Relaxed crystal structures

LiBa2In7 (P-4m2), relaxed in r2SCAN+rVV10:
{"group": "P-4m2", "cell": {"a": 4.861, "c": 12.255}, "sites": [["Li", "1a", 0, 0, 0], ["Ba", "2g", 0, 0.5, 0.2528], ["In", "1b", 0.5, 0.5, 0], ["In", "1c", 0.5, 0.5, 0.5], ["In", "1d", 0, 0, 0.5], ["In", "2g", 0, 0.5, 0.6389], ["In", "2g", 0, 0.5, 0.8709]]}

K3In4Bi4 (I4/mmm), relaxed in r2SCAN+rVV10:
{"group": "I4/mmm", "cell": {"a": 5.177, "c": 30.059}, "sites": [["K", "2a", 0, 0, 0], ["K", "4e", 0, 0, 0.2959], ["In", "8g", 0, 0.5, 0.1157], ["Bi", "4e", 0, 0, 0.4389], ["Bi", "4e", 0, 0, 0.1731]]}

K3In4Bi4 (C2/m), relaxed in r2SCAN+rVV10:
{"group": "I2/m", "cell": {"a": 4.825, "b": 5.469, "c": 30.257, "beta": 92.45}, "sites": [["K", "2a", 0, 0, 0], ["K", "4i", 0.0101, 0, 0.2943], ["In", "4i", 0.4696, 0, 0.6203], ["In", "4i", 0.4653, 0, 0.1092], ["Bi", "4i", 0.0461, 0, 0.4397], ["Bi", "4i", -0.0201, 0, 0.1722]]}

Li3Cd2In3 (Immm), relaxed in r2SCAN+rVV10:
{"group": "Immm", "cell": {"a": 4.372, "b": 4.352, "c": 16.899}, "sites": [["Li", "2a", 0, 0, 0], ["Li", "4j", 0.5, 0, 0.3756], ["Cd", "4i", 0, 0, 0.2462], ["In", "2c", 0.5, 0.5, 0], ["In", "4j", 0.5, 0, 0.1267]]}

Li3Cd2In3 (R3m), relaxed in r2SCAN+rVV10:
{"group": "R3m", "cell": {"a": 4.818, "c": 24.067}, "sites": [["Cd", "3a", 0, 0, 0], ["In", "3a", 0, 0, 0.1275], ["Li", "3a", 0, 0, 0.2527], ["Cd", "3a", 0, 0, 0.374], ["In", "3a", 0, 0, 0.5029], ["In", "3a", 0, 0, 0.625], ["Li", "3a", 0, 0, 0.749], ["Li", "3a", 0, 0, 0.8779]]}

K3In4Bi4 (I4/mmm), relaxed in LDA:
{"group": "I4/mmm", "cell": {"a": 5.093, "c": 29.347}, "sites": [["K", "2a", 0, 0, 0], ["K", "4e", 0, 0, 0.2964], ["In", "8g", 0, 0.5, 0.1151], ["Bi", "4e", 0, 0, 0.441], ["Bi", "4e", 0, 0, 0.1732]]}
